Relaxed structures from a DFT study of an O vacancy near the interface of amorphous Al2O3 on β-Ga2O3(-201)

They can include metastable forms and reference structures, such as a clean host or a free molecule. Learned potentials proposed many of the starting structures, and made any amorphous part.

A periodic cell (Al48Ga60O161, charge -1, net moment 1 μB), relaxed in r2SCAN:
269
Lattice="10.5862 0 0 0.3246 10.5813 0 0 0 25.3893" pbc="T T T"
Al 0.484 9.902 0.035
Ga 6.017 8.744 0.125
Ga 7.875 0.347 0.25
Ga 3.679 6.685 0.208
Ga 9.801 2.237 0.336
Ga 1.669 4.221 0.447
O 3.355 4.876 0.811
O 5.449 7.005 0.774
O 7.652 9.236 0.957
O 0.931 2.659 1.058
O 0.385 5.511 1.059
O 8.369 6.168 1.136
O 4.76 9.985 1.089
O 9.633 0.448 1.174
O 6.604 1.564 1.208
O 3.833 1.923 1.235
O 6.119 4.122 1.184
O 2.606 7.702 1.282
O 10.493 8.485 1.29
O 1.865 10.427 1.304
O 8.757 3.433 1.392
Ga 6.432 5.955 2.031
Ga 4.294 3.828 2.129
Ga 8.68 8.115 2.119
Ga 2.053 1.617 2.213
Ga 1.027 7.196 2.243
Ga 3.211 9.289 2.163
Ga 5.03 0.838 2.419
Ga 7.253 2.95 2.51
Ga 9.358 4.995 2.483
Ga 10.845 10.132 2.64
O 2.725 3.244 3.145
O 4.915 5.372 3.141
O 7.115 7.446 3.097
O 9.881 6.742 3.244
O 3.303 0.408 3.299
O 5.482 2.571 3.332
O 7.638 4.688 3.359
O 2.057 6.056 3.43
O 4.278 8.226 3.417
O 1.481 8.847 3.405
O 9.255 9.467 3.447
O 0.628 1.101 3.487
O 6.447 10.304 3.481
O 8.321 1.789 3.574
O 10.5 3.951 3.555
Ga 3.76 6.543 3.981
Ga 5.979 8.584 4.012
Ga 7.789 0.125 4.143
Ga 10.003 2.286 4.149
Ga 1.633 4.387 4.079
Ga 9.741 6.91 5.116
Ga 3.179 0.543 5.156
Ga 5.365 2.671 5.203
Ga 7.55 4.795 5.219
Ga 1.371 8.972 5.25
O 4.885 0.978 5.714
O 7.07 3.099 5.741
O 9.259 5.231 5.725
O 0.836 7.297 5.744
O 3.056 9.453 5.755
O 4.207 3.869 5.936
O 1.476 4.51 5.942
O 6.392 5.991 5.938
O 3.648 6.636 5.88
O 8.594 8.078 5.941
O 5.854 8.739 5.895
O 7.679 0.282 5.986
O 2.05 1.74 5.964
O 9.86 2.41 5.995
O 10.782 10.189 5.974
Ga 4.84 5.405 6.945
Ga 0.495 1.153 6.984
Ga 8.099 2.044 7.012
Ga 2.668 3.273 6.976
Ga 10.279 4.165 6.99
Ga 1.885 6.255 6.968
Ga 7.044 7.512 6.955
Ga 4.086 8.374 6.951
Ga 9.224 9.607 6.978
Ga 6.246 10.502 6.972
O 9.309 0.792 8.003
O 6.54 1.461 8.006
O 0.908 2.916 7.997
O 8.723 3.588 8.015
O 3.097 5.038 7.99
O 0.342 5.675 8.018
O 5.272 7.143 7.977
O 2.519 7.797 7.971
O 7.453 9.247 7.988
O 4.71 9.908 7.986
O 1.529 0.085 8.224
O 3.713 2.211 8.212
O 5.882 4.34 8.211
O 8.071 6.444 8.217
O 10.256 8.545 8.224
Ga 3.231 0.523 8.763
Ga 5.397 2.662 8.79
Ga 7.568 4.778 8.805
Ga 9.767 6.867 8.793
Ga 1.371 8.979 8.776
Ga 5.168 7.259 9.842
Ga 7.344 9.369 9.849
Ga 9.191 0.916 9.857
Ga 0.783 3.05 9.853
Ga 2.975 5.158 9.857
O 0.299 1.366 10.424
O 2.483 3.476 10.419
O 4.666 5.595 10.447
O 6.856 7.693 10.437
O 9.031 9.817 10.431
O 3.115 0.646 10.631
O 8.035 2.116 10.639
O 10.21 4.242 10.638
O 4 8.444 10.621
O 1.248 9.098 10.642
O 6.182 10.576 10.614
O 5.289 2.78 10.66
O 7.464 4.9 10.679
O 1.822 6.343 10.669
O 9.659 6.996 10.667
Ga 1.349 0.282 11.63
Ga 6.477 1.53 11.639
Ga 4.637 9.986 11.617
Ga 3.527 2.413 11.662
Ga 8.662 3.659 11.654
Ga 5.694 4.532 11.708
Ga 0.255 5.768 11.68
Ga 7.886 6.633 11.71
Ga 2.452 7.875 11.656
Ga 10.08 8.738 11.666
O 10.705 10.283 12.645
O 4.729 1.171 12.715
O 1.986 1.806 12.655
O 6.925 3.296 12.741
O 4.128 3.954 12.68
O 6.325 6.064 12.721
O 8.528 8.171 12.68
O 2.872 9.61 12.671
O 7.507 0.455 12.848
O 9.703 2.589 12.849
O 9.113 5.413 12.778
O 0.68 7.533 12.787
O 5.67 8.918 12.841
O 1.29 4.686 12.863
O 3.452 6.851 12.957
Ga 9.212 0.902 13.34
Ga 0.818 3.003 13.386
Ga 7.36 9.352 13.405
Ga 2.963 5.151 13.453
Ga 5.155 7.271 13.459
Al 2.79 9.722 14.435
Al 4.666 1.202 14.509
Al 6.88 3.371 14.53
Al 9.134 5.481 14.593
Al 0.561 7.627 14.592
O 4.446 10.147 14.949
O 6.291 1.751 15.008
O 1.294 0.237 15.146
O 8.536 3.863 15.087
O 0.183 5.96 15.12
O 9.085 0.973 15.186
O 0.74 2.916 15.224
O 5.66 4.518 15.213
O 2.164 8.223 15.158
O 2.878 5.04 15.268
O 8.011 6.663 15.32
O 5.329 7.364 15.313
O 7.263 9.479 15.254
O 3.525 2.3 15.351
O 9.988 8.737 15.399
Al 6.428 6.06 15.917
Al 1.86 1.709 16
Al 7.31 0.654 16.104
Al 4.063 3.885 16.088
Al 9.64 2.714 16.206
Al 5.563 9.04 16.157
Al 10.505 10.34 16.161
Al 1.354 5.13 16.432
Al 8.461 8.272 16.417
Al 2.342 8.287 16.959
O 5.652 0.107 17.067
O 0.11 1.361 17.122
O 7.976 2.228 17.073
O 10.473 4.157 17.188
O 8.727 10.18 17.229
O 1.504 6.756 17.339
O 6.752 8.053 17.331
O 3.949 9.031 17.255
O 2.646 4.146 17.429
O 6.919 5.223 17.39
O 1.046 9.441 17.438
O 2.615 1.025 17.537
O 5.093 3.478 17.66
O 9.305 7.157 17.702
Al 4.096 0.122 17.909
Al 6.969 3.375 18.081
Al 1.089 0.406 18.265
Al 8.2 5.912 18.357
Al 3.81 4.076 18.717
Al 0.326 7.37 18.677
Al 7.799 0.513 18.802
Al 10.208 4.073 18.917
O 8.455 4.224 18.982
Al 6.628 8.237 19.103
O 6.628 1.885 19.169
O 10.695 5.71 19.562
O 2.117 7.861 19.609
O 4.374 0.412 19.661
O 4.191 5.516 19.656
O 7.463 6.761 19.723
O 4.924 8.305 19.684
O 7.554 9.597 19.689
O 1.185 0.141 19.932
O 9.147 0.653 19.88
O 0.458 2.844 19.86
O 10.312 8.548 19.891
O 3.494 2.907 20.006
Al 3.624 7.133 20.1
Al 5.223 2.027 20.281
Al 1.941 3.041 20.819
Al 1.25 9.057 20.82
Al 9.063 9.544 20.833
Al 4.425 9.671 20.78
Al 10.543 1.235 20.876
O 5.835 3.675 20.997
Al 5.04 5.258 21.347
Al 0.315 5.776 21.315
Al 7.984 6.434 21.393
O 1.666 4.626 21.668
O 2.927 9.389 21.747
O 9.225 5.159 21.835
O 4.117 6.829 21.78
O 1.561 1.792 21.944
O 8.657 7.97 21.899
O 10.638 10.174 21.866
O 5.41 1.424 21.973
O 0.899 7.289 21.985
O 5.579 9.264 22.041
O 6.423 6.176 22.117
O 9.482 2.121 22.268
O 8.174 10.474 22.321
Al 6.179 0.013 22.729
Al 5.586 3.07 22.774
O 4.285 4.372 22.756
Al 5.495 7.614 22.833
Al 8.887 3.654 22.919
Al 9.368 0.489 23.169
Al 2.647 4.729 23.179
Al 3.101 9.378 23.542
O 7.202 3.515 23.579
Al 1.725 1.697 23.674
Al 0.973 7.339 23.725
Al 8.644 8.243 23.656
O 6.929 7.969 23.983
O 3.025 0.502 24.081
O 2.049 3.38 24.149
O 2.192 6.112 24.193
O 9.861 6.971 24.207
O 4.265 8.134 24.155
O 0.248 0.958 24.323
O 1.547 8.905 24.26
O 9.529 9.627 24.331
O 5.144 2.437 24.419
O 9.743 4.107 24.404
O 6.117 10.504 24.451
Al 4.425 0.946 25.15
Al 6.601 2.962 25.264
Al 9.564 5.621 25.301

A periodic cell (Al48Ga60O161), relaxed in r2SCAN:
269
Lattice="10.5862 0 0 0.3246 10.5813 0 0 0 25.3893" pbc="T T T"
Al 0.482 9.906 0.037
Ga 6.016 8.743 0.126
Ga 3.674 6.688 0.208
Ga 7.876 0.342 0.262
Ga 9.798 2.244 0.338
Ga 1.664 4.227 0.441
O 3.347 4.881 0.828
O 5.443 7.007 0.79
O 7.646 9.235 0.976
O 0.929 2.669 1.071
O 0.379 5.516 1.073
O 4.759 9.986 1.102
O 9.632 0.45 1.185
O 6.602 1.562 1.224
O 3.83 1.927 1.245
O 6.119 4.12 1.196
O 8.365 6.172 1.151
O 2.608 7.7 1.297
O 10.489 8.484 1.304
O 1.865 10.429 1.315
O 8.764 3.435 1.416
Ga 6.43 5.956 2.037
Ga 4.29 3.828 2.132
Ga 8.677 8.113 2.125
Ga 2.051 1.619 2.215
Ga 1.025 7.194 2.245
Ga 3.212 9.291 2.165
Ga 5.032 0.84 2.42
Ga 7.252 2.952 2.515
Ga 9.36 4.994 2.488
Ga 10.845 10.13 2.642
O 7.113 7.444 3.114
O 2.729 3.241 3.165
O 4.914 5.371 3.155
O 3.304 0.411 3.307
O 5.481 2.573 3.343
O 9.879 6.74 3.257
O 7.638 4.689 3.371
O 2.053 6.058 3.444
O 4.275 8.23 3.431
O 1.478 8.847 3.415
O 0.628 1.099 3.498
O 9.255 9.466 3.46
O 6.444 10.308 3.495
O 8.316 1.792 3.589
O 10.498 3.955 3.573
Ga 3.756 6.545 3.977
Ga 5.977 8.588 4.011
Ga 7.789 0.126 4.143
Ga 10.002 2.285 4.147
Ga 1.631 4.387 4.08
Ga 9.743 6.91 5.122
Ga 3.179 0.544 5.158
Ga 5.365 2.671 5.207
Ga 7.551 4.794 5.224
Ga 1.371 8.973 5.253
O 4.883 0.981 5.721
O 7.068 3.101 5.749
O 9.257 5.234 5.733
O 0.835 7.3 5.75
O 3.055 9.456 5.761
O 4.21 3.868 5.945
O 1.48 4.509 5.944
O 6.394 5.989 5.947
O 3.65 6.635 5.88
O 8.596 8.076 5.947
O 5.855 8.737 5.896
O 7.679 0.28 5.989
O 2.052 1.739 5.97
O 9.861 2.41 5.996
O 10.784 10.188 5.981
Ga 4.841 5.406 6.948
Ga 4.087 8.374 6.948
Ga 0.495 1.155 6.986
Ga 8.1 2.044 7.01
Ga 2.669 3.273 6.98
Ga 10.28 4.164 6.988
Ga 1.886 6.255 6.966
Ga 7.044 7.512 6.958
Ga 9.224 9.608 6.981
Ga 6.248 10.502 6.97
O 9.309 0.793 8.003
O 6.54 1.462 8.002
O 0.909 2.917 7.997
O 8.723 3.589 8.012
O 3.098 5.041 7.99
O 0.342 5.676 8.013
O 5.27 7.145 7.977
O 2.518 7.798 7.966
O 7.452 9.248 7.988
O 4.711 9.909 7.982
O 1.533 0.083 8.218
O 3.716 2.209 8.208
O 5.885 4.338 8.208
O 8.074 6.442 8.214
O 10.259 8.543 8.218
Ga 3.233 0.523 8.76
Ga 5.399 2.662 8.787
Ga 7.569 4.778 8.802
Ga 9.768 6.866 8.79
Ga 1.371 8.98 8.772
Ga 5.168 7.261 9.843
Ga 9.192 0.917 9.859
Ga 0.784 3.05 9.855
Ga 2.976 5.159 9.859
Ga 7.344 9.371 9.851
O 0.303 1.363 10.409
O 2.487 3.475 10.404
O 4.67 5.593 10.433
O 6.859 7.692 10.421
O 9.035 9.814 10.415
O 3.117 0.645 10.621
O 8.033 2.119 10.626
O 10.209 4.245 10.626
O 4 8.447 10.61
O 1.25 9.098 10.632
O 6.181 10.579 10.602
O 5.291 2.78 10.651
O 7.466 4.899 10.669
O 1.821 6.346 10.656
O 9.662 6.997 10.657
Ga 1.35 0.283 11.626
Ga 6.478 1.532 11.638
Ga 4.638 9.988 11.616
Ga 3.528 2.414 11.657
Ga 8.663 3.661 11.652
Ga 5.695 4.533 11.704
Ga 0.255 5.769 11.677
Ga 7.887 6.635 11.706
Ga 2.452 7.877 11.654
Ga 10.081 8.739 11.661
O 1.984 1.811 12.637
O 10.703 10.287 12.628
O 4.73 1.171 12.704
O 6.926 3.297 12.73
O 4.126 3.958 12.663
O 6.322 6.068 12.703
O 8.525 8.175 12.663
O 2.873 9.611 12.661
O 7.514 0.45 12.831
O 9.709 2.584 12.831
O 1.295 4.683 12.846
O 9.114 5.414 12.766
O 0.681 7.534 12.777
O 5.677 8.914 12.824
O 3.457 6.848 12.941
Ga 9.214 0.903 13.341
Ga 0.819 3.005 13.385
Ga 7.362 9.353 13.406
Ga 2.964 5.152 13.451
Ga 5.156 7.273 13.457
Al 2.792 9.723 14.431
Al 4.668 1.201 14.507
Al 6.883 3.371 14.528
Al 9.136 5.483 14.588
Al 0.563 7.628 14.591
O 4.45 10.144 14.934
O 6.295 1.749 14.993
O 1.296 0.241 15.133
O 8.542 3.862 15.07
O 0.186 5.959 15.107
O 2.166 8.223 15.15
O 9.087 0.971 15.179
O 0.741 2.917 15.216
O 5.663 4.521 15.202
O 7.264 9.48 15.248
O 3.526 2.301 15.34
O 2.879 5.039 15.261
O 8.011 6.666 15.308
O 5.331 7.365 15.304
O 9.987 8.738 15.392
Al 6.431 6.062 15.915
Al 1.861 1.709 15.996
Al 7.308 0.658 16.105
Al 4.065 3.885 16.086
Al 9.64 2.717 16.204
Al 5.563 9.041 16.155
Al 10.504 10.341 16.16
Al 1.356 5.131 16.432
Al 8.463 8.272 16.417
Al 2.343 8.289 16.956
O 5.65 0.111 17.056
O 0.112 1.363 17.115
O 7.973 2.236 17.058
O 10.474 4.157 17.183
O 3.951 9.033 17.249
O 8.726 10.182 17.227
O 1.502 6.758 17.332
O 6.75 8.053 17.326
O 2.649 4.148 17.423
O 6.925 5.222 17.383
O 1.049 9.445 17.431
O 2.617 1.026 17.532
O 5.095 3.481 17.654
O 9.305 7.157 17.698
Al 4.098 0.123 17.909
Al 6.971 3.374 18.077
Al 1.092 0.408 18.262
Al 8.203 5.909 18.356
Al 3.812 4.075 18.715
Al 0.326 7.366 18.677
Al 7.796 0.506 18.808
Al 10.209 4.069 18.914
O 8.456 4.22 18.978
Al 6.626 8.23 19.101
O 6.628 1.883 19.164
O 10.694 5.706 19.561
O 2.116 7.858 19.608
O 4.377 0.409 19.661
O 4.192 5.513 19.659
O 7.464 6.757 19.722
O 4.924 8.301 19.688
O 7.551 9.591 19.691
O 1.183 0.141 19.929
O 9.143 0.649 19.888
O 0.458 2.84 19.859
O 10.312 8.545 19.891
O 3.497 2.904 20.003
Al 3.622 7.13 20.103
Al 5.226 2.025 20.282
Al 1.943 3.037 20.817
Al 1.251 9.056 20.816
Al 9.063 9.538 20.833
Al 4.424 9.668 20.782
Al 10.543 1.233 20.874
O 5.836 3.671 21.003
Al 5.04 5.255 21.348
Al 0.315 5.771 21.313
Al 7.983 6.43 21.393
O 1.666 4.622 21.668
O 2.924 9.387 21.748
O 9.226 5.156 21.842
O 4.114 6.825 21.786
O 1.561 1.791 21.945
O 8.656 7.966 21.9
O 10.64 10.17 21.869
O 5.411 1.422 21.978
O 0.899 7.281 21.99
O 6.422 6.175 22.119
O 5.57 9.263 22.052
O 9.481 2.119 22.277
O 8.173 10.465 22.334
Al 6.177 0.011 22.735
Al 5.585 3.069 22.777
O 4.286 4.371 22.763
Al 5.492 7.609 22.834
Al 8.887 3.654 22.925
Al 9.372 0.486 23.165
Al 2.646 4.729 23.176
Al 3.097 9.375 23.542
O 7.202 3.513 23.588
Al 1.723 1.696 23.673
Al 0.969 7.337 23.727
Al 8.639 8.25 23.653
O 6.927 7.968 23.991
O 3.021 0.498 24.088
O 2.046 3.381 24.153
O 2.187 6.105 24.208
O 9.857 6.98 24.217
O 4.261 8.127 24.166
O 0.246 0.96 24.331
O 1.545 8.902 24.268
O 9.519 9.636 24.346
O 5.14 2.437 24.426
O 9.738 4.108 24.419
O 6.119 10.505 24.462
Al 4.421 0.947 25.151
Al 6.598 2.96 25.267
Al 9.558 5.63 25.307

A periodic cell (Al48Ga60O161, charge +1, net moment 1 μB), relaxed in r2SCAN:
269
Lattice="10.5862 0 0 0.3246 10.5813 0 0 0 25.3893" pbc="T T T"
Al 0.443 9.909 0.032
Ga 5.943 8.688 0.113
Ga 3.644 6.676 0.222
Ga 7.745 0.19 0.33
Ga 9.886 2.247 0.325
Ga 1.65 4.261 0.431
O 5.413 6.965 0.797
O 3.317 4.893 0.866
O 8.401 3.213 0.96
O 7.584 9.114 1.007
O 9.532 0.496 1.115
O 0.911 2.715 1.111
O 0.356 5.532 1.101
O 4.735 9.974 1.095
O 6.553 1.455 1.223
O 6.048 4.113 1.248
O 8.373 6.082 1.164
O 3.811 1.931 1.252
O 2.581 7.73 1.278
O 10.456 8.522 1.311
O 1.8 10.455 1.309
Ga 4.267 3.81 2.14
Ga 6.376 5.924 2.059
Ga 2.049 1.631 2.229
Ga 8.655 8.123 2.196
Ga 3.191 9.304 2.168
Ga 1.027 7.243 2.257
Ga 5.011 0.804 2.427
Ga 7.205 2.901 2.495
Ga 9.358 5.147 2.558
Ga 10.818 10.159 2.625
O 7.102 7.387 3.143
O 2.707 3.237 3.18
O 4.894 5.346 3.2
O 3.275 0.4 3.304
O 5.465 2.533 3.346
O 7.682 4.618 3.329
O 9.867 6.824 3.294
O 2.027 6.069 3.433
O 4.263 8.211 3.415
O 1.461 8.873 3.408
O 9.23 9.515 3.44
O 0.59 1.125 3.469
O 8.32 1.794 3.532
O 10.457 3.952 3.469
O 6.432 10.273 3.495
Ga 3.734 6.538 3.995
Ga 5.96 8.558 4.028
Ga 1.596 4.394 4.06
Ga 7.756 0.151 4.156
Ga 9.978 2.303 4.154
Ga 3.171 0.538 5.169
Ga 5.349 2.665 5.213
Ga 7.541 4.783 5.208
Ga 9.737 6.929 5.187
Ga 1.361 8.988 5.257
O 4.878 0.968 5.711
O 7.064 3.09 5.719
O 9.259 5.223 5.683
O 0.845 7.306 5.743
O 3.053 9.444 5.749
O 4.197 3.866 5.938
O 1.452 4.505 5.918
O 6.392 5.984 5.928
O 3.638 6.63 5.885
O 8.574 8.101 5.945
O 5.842 8.729 5.901
O 7.667 0.297 5.989
O 2.035 1.738 5.955
O 9.849 2.422 5.986
O 10.766 10.2 5.97
Ga 4.835 5.401 6.945
Ga 0.485 1.158 6.99
Ga 8.083 2.053 7.02
Ga 2.655 3.272 6.973
Ga 10.271 4.167 6.989
Ga 1.883 6.258 6.973
Ga 7.029 7.513 6.966
Ga 4.077 8.373 6.961
Ga 9.212 9.624 6.997
Ga 6.235 10.505 6.984
O 9.3 0.803 8.001
O 6.524 1.472 7.995
O 0.898 2.92 7.989
O 8.707 3.603 7.992
O 3.081 5.035 7.982
O 0.323 5.687 7.988
O 5.267 7.138 7.973
O 2.512 7.799 7.967
O 7.444 9.257 7.989
O 4.698 9.911 7.98
O 1.529 0.079 8.205
O 3.708 2.204 8.193
O 5.881 4.334 8.193
O 8.076 6.439 8.193
O 10.258 8.541 8.205
Ga 3.222 0.525 8.766
Ga 5.382 2.667 8.793
Ga 7.558 4.784 8.806
Ga 9.761 6.872 8.799
Ga 1.365 8.981 8.779
Ga 5.168 7.257 9.849
Ga 9.193 0.916 9.867
Ga 0.785 3.048 9.858
Ga 2.975 5.155 9.86
Ga 7.344 9.37 9.86
O 0.308 1.357 10.399
O 2.491 3.468 10.395
O 4.672 5.585 10.421
O 6.865 7.684 10.41
O 9.041 9.809 10.406
O 5.855 0 10.6
O 3.116 0.644 10.622
O 8.032 2.122 10.62
O 10.208 4.247 10.616
O 1.819 6.346 10.648
O 3.999 8.446 10.605
O 1.25 9.096 10.632
O 5.289 2.78 10.65
O 7.466 4.9 10.666
O 9.661 6.995 10.657
Ga 1.351 0.282 11.631
Ga 6.479 1.533 11.64
Ga 4.639 9.986 11.618
Ga 3.529 2.413 11.663
Ga 8.665 3.661 11.652
Ga 5.695 4.532 11.708
Ga 0.257 5.767 11.679
Ga 7.887 6.633 11.712
Ga 2.453 7.873 11.654
Ga 10.083 8.739 11.667
O 1.984 1.81 12.636
O 10.704 10.288 12.626
O 4.734 1.171 12.706
O 6.929 3.297 12.729
O 4.126 3.958 12.662
O 6.321 6.069 12.699
O 8.525 8.176 12.659
O 2.878 9.61 12.659
O 7.519 0.449 12.827
O 9.713 2.583 12.825
O 1.299 4.679 12.841
O 9.117 5.41 12.766
O 0.686 7.531 12.774
O 5.68 8.91 12.82
O 3.461 6.843 12.936
Ga 9.216 0.904 13.343
Ga 0.821 3.003 13.388
Ga 7.363 9.354 13.405
Ga 2.965 5.151 13.455
Ga 5.157 7.272 13.46
Al 2.804 9.72 14.43
Al 4.679 1.2 14.509
Al 6.89 3.37 14.528
Al 9.145 5.476 14.593
Al 0.575 7.623 14.59
O 4.463 10.142 14.938
O 6.308 1.747 14.997
O 1.307 0.233 15.138
O 8.549 3.854 15.078
O 0.198 5.954 15.108
O 2.182 8.217 15.145
O 9.096 0.971 15.182
O 0.749 2.907 15.217
O 5.671 4.519 15.203
O 7.272 9.479 15.247
O 3.537 2.299 15.343
O 2.887 5.034 15.263
O 8.021 6.661 15.309
O 5.338 7.363 15.305
O 10 8.735 15.387
Al 6.44 6.06 15.916
Al 1.874 1.704 15.996
Al 7.321 0.65 16.102
Al 4.077 3.882 16.089
Al 9.653 2.708 16.207
Al 5.574 9.04 16.157
Al 10.514 10.334 16.161
Al 1.37 5.129 16.434
Al 8.475 8.27 16.411
Al 2.364 8.284 16.948
O 5.67 0.108 17.067
O 0.127 1.353 17.12
O 7.989 2.216 17.083
O 10.49 4.152 17.183
O 8.743 10.173 17.222
O 1.524 6.757 17.334
O 6.762 8.047 17.323
O 3.968 9.032 17.258
O 2.665 4.151 17.431
O 6.938 5.216 17.383
O 1.062 9.429 17.436
O 2.634 1.023 17.535
O 5.11 3.477 17.658
O 9.322 7.155 17.694
Al 4.118 0.127 17.918
Al 6.983 3.374 18.082
Al 1.112 0.395 18.256
Al 8.217 5.91 18.348
Al 3.831 4.076 18.719
Al 0.341 7.37 18.662
Al 7.809 0.523 18.791
Al 10.227 4.072 18.912
O 8.474 4.226 18.985
Al 6.64 8.235 19.094
O 6.64 1.893 19.185
O 10.725 5.707 19.555
O 2.139 7.857 19.626
O 4.392 0.415 19.676
O 4.217 5.508 19.676
O 7.485 6.764 19.715
O 4.944 8.3 19.709
O 7.564 9.598 19.68
O 1.2 0.139 19.929
O 9.159 0.643 19.882
O 0.475 2.845 19.869
O 10.329 8.538 19.893
O 3.521 2.913 20.02
Al 3.643 7.125 20.11
Al 5.243 2.033 20.307
Al 1.963 3.04 20.821
Al 1.27 9.052 20.813
Al 9.071 9.535 20.802
Al 4.43 9.672 20.787
Al 10.564 1.235 20.851
O 5.866 3.673 21.035
Al 0.35 5.782 21.3
Al 5.059 5.249 21.36
Al 8 6.436 21.379
O 1.691 4.625 21.681
O 9.26 5.178 21.84
O 4.116 6.82 21.807
O 2.932 9.399 21.766
O 8.66 7.977 21.902
O 10.658 10.167 21.87
O 5.416 1.439 22.015
O 1.575 1.793 21.953
O 0.914 7.288 21.998
O 6.44 6.185 22.11
O 5.566 9.276 22.075
O 9.494 2.121 22.269
O 8.174 10.479 22.31
Al 6.186 0.021 22.735
Al 5.644 3.085 22.812
O 4.322 4.379 22.801
Al 5.495 7.608 22.824
Al 8.95 3.68 22.899
Al 9.372 0.477 23.108
Al 2.674 4.735 23.183
O 7.289 3.53 23.593
Al 8.623 8.247 23.649
Al 3.106 9.403 23.555
Al 1.743 1.711 23.676
Al 0.974 7.352 23.728
O 6.917 7.952 23.998
O 3.051 0.527 24.111
O 2.076 3.386 24.173
O 2.184 6.11 24.226
O 9.858 7.004 24.238
O 4.269 8.151 24.189
O 0.205 1.026 24.343
O 1.525 8.938 24.262
O 9.841 4.111 24.397
O 9.458 9.677 24.354
O 5.268 2.467 24.478
O 6.191 10.505 24.489
Al 4.486 0.999 25.165
Al 6.752 3.051 25.317
Al 9.573 5.622 25.295
